Relaxed surfaces of Tm2CaHfS6 (R3)

Miller indices refer to the conventional cell with roughly a = 6.7 Å, c = 18.2 Å. A slab's termination, or an adsorbate's site, needn't be the most stable one. Unless it was free, the lattice is the bulk crystal's, which may come from another functional.

A (01-12) slab (3 Ca, 3 Hf, 18 S and 6 Tm atoms), relaxed in r2SCAN with the first 10 atoms held:
30
Lattice="6.7627 0 0 0 7.1409 0 0 0 28.2183" pbc="T T F"
S 4.32 1.607 12.554
S 5.938 5.122 12.698
Ca 3.381 6.06 13.109
Tm 0 2.576 13.166
S 1.236 0.464 14.303
S 1.958 4.049 14.34
Tm 3.381 1.975 15.105
Hf 0 5.549 15.107
S 5.63 3.268 15.536
S 4.588 6.716 15.665
S 0.952 4.739 7.734
S 2.56 1.148 7.797
Ca 0.084 2.167 8.279
Tm 3.145 5.802 8.471
S 4.603 3.686 9.34
S 5.305 0.126 9.383
Hf 3.342 1.647 10.088
Tm 6.726 5.186 10.116
S 2.177 6.506 10.742
S 1.191 2.776 10.812
S 0.99 5.558 17.487
S 2.43 1.845 17.556
Ca 6.647 2.845 18.062
Tm 3.475 6.433 18.144
S 5.298 0.851 19.436
S 4.657 4.375 19.389
Hf 3.129 2.313 19.777
Tm 0.148 5.906 19.888
S 2.28 0.09 20.525
S 1.255 3.581 20.556

A (0001) slab (3 Ca, 3 Hf, 18 S and 6 Tm atoms), relaxed in r2SCAN with the first 15 atoms held:
30
Lattice="6.7627 0 0 -3.3814 5.8567 0 0 0 32.68" pbc="T T F"
S 1.207 2.124 11.926
S -2.145 3.75 11.926
S 0.939 5.84 11.926
Tm 0 0 13.072
Tm 0 3.904 13.629
S -0.825 1.784 14.947
S 2.249 4.25 14.947
S -1.424 5.679 14.947
Ca 3.381 1.952 15.958
Hf 0 0 16.622
S 4.588 0.172 17.905
S 1.236 1.798 17.905
S 4.32 3.887 17.905
Tm 0 3.904 19.051
Tm 3.381 1.952 19.608
S 2.299 0.263 8.865
S 5.385 1.86 8.865
S 2.46 3.734 8.865
Tm 0 0 9.847
Ca 0 3.904 9.998
Hf 3.381 1.952 10.261
S -1.202 2.262 21.006
S 2.024 3.685 21.006
S -0.822 5.766 21.006
Ca 0 0 22.38
Hf 0 3.904 22.846
Tm 3.381 1.952 22.994
S 1.015 2.024 23.982
S -2.135 3.966 23.982
S 1.121 5.723 23.982

A (11-20) slab (4 Ca, 4 Hf, 24 S and 8 Tm atoms), relaxed in r2SCAN with the first 15 atoms held:
40
Lattice="7.1409 0 0 0.7362 9.8074 0 0 0 28.1041" pbc="T T F"
S 5.122 5.877 11.63
Ca 2.121 1.385 12.455
Tm 5.177 3.381 12.455
Tm 2.576 6.346 12.455
Hf 5.549 8.287 12.455
S 4.809 0.83 13.394
S 2.778 3.94 13.662
S 7.605 7.483 13.691
S 4.049 7.519 14.413
S 6.47 3.812 14.704
S 1.183 0.973 15.011
Tm 5.778 1.442 15.837
Hf 1.61 3.383 15.837
Ca 6.06 6.289 15.837
Tm 1.975 8.284 15.837
S 4.754 8.798 7.988
S 0.849 1.019 8.072
S 6.257 3.859 8.13
Tm 5.459 1.086 9.042
Tm 2.441 8.536 9.042
Ca 6.082 6.49 9.109
Hf 1.145 3.262 9.232
S 1.744 5.832 9.68
S 3.518 2.552 10.246
S 7.008 8.821 10.507
S 7.118 2.367 11.114
S 3.287 8.735 11.414
S 1.588 5.734 16.715
S 6.711 8.835 16.873
S 3.638 2.528 17.009
S 7.203 2.643 17.807
S 3.309 8.64 18.129
S 5.123 5.946 18.669
Tm 4.908 3.335 19.145
Tm 2.435 6.249 19.133
Hf 5.803 8.416 19.075
Ca 2.059 1.315 19.245
S 4.717 0.819 20.08
S 2.658 3.907 20.237
S 0.592 7.734 20.275

A (3-1-24) slab (6 Ca, 6 Hf, 36 S and 12 Tm atoms), relaxed in r2SCAN with the first 22 atoms held:
60
Lattice="7.1409 0 0 -0.7362 16.7069 0 0 0 26.8344" pbc="T T F"
S 4.385 7.114 11.245
S 2.042 9.896 11.62
S 3.313 2.928 12.252
S 0.871 5.889 12.311
Ca 5.324 4.803 12.412
Tm 5.042 13.123 12.366
S 6.869 2.365 12.704
Hf 4.812 0.893 12.779
Tm 4.441 9.247 12.781
S 1.795 16.431 13.097
S 0.447 12.73 13.23
S 5.244 15.512 13.605
S 6.515 8.544 14.236
S 4.073 11.505 14.296
Tm 1.84 2.032 14.351
Ca 1.385 10.419 14.397
S 2.931 7.981 14.689
Hf 0.874 6.509 14.764
Tm 0.502 14.863 14.766
S 5.734 5.34 15.082
S 4.385 1.639 15.215
S 2.042 4.421 15.59
S 4.778 16.39 7.037
S 3.49 8.253 8.116
S 0.815 11.285 8.373
S -0.232 7.442 8.502
Ca 5.688 9.828 8.517
Tm 5.991 1.65 8.552
Hf 4.766 6.373 9.01
Tm 4.548 14.824 8.953
S 2.57 5.16 9.053
S 1.273 1.48 9.158
S 5.929 4.12 9.551
Tm 1.819 7.552 10.091
S -0.584 14.07 10.268
S 4.785 0.226 10.375
S 2.92 13.512 10.54
Ca 1.322 15.988 10.496
Hf 0.876 11.883 10.608
Tm 1.26 3.631 10.659
S 5.676 10.834 11.078
S 0.818 0.422 16.192
S 2.637 14.305 16.158
Tm 4.912 7.5 16.343
Ca 4.636 16.093 16.351
S 6.135 13.654 16.744
Tm 4.573 3.768 16.91
Hf 4.072 12.233 16.894
S 1.602 11.198 17.082
S 0.413 7.22 17.34
S 5.014 9.958 17.634
S 4.01 5.968 18.216
Tm 0.232 9.52 18.221
Ca 1.505 4.805 18.264
Tm 1.265 13.804 18.276
Hf 1.1 1.192 18.458
S 6.566 2.909 18.54
S 3.058 2.452 18.711
S 3.515 12.942 19.148
S 0.366 15.837 19.634
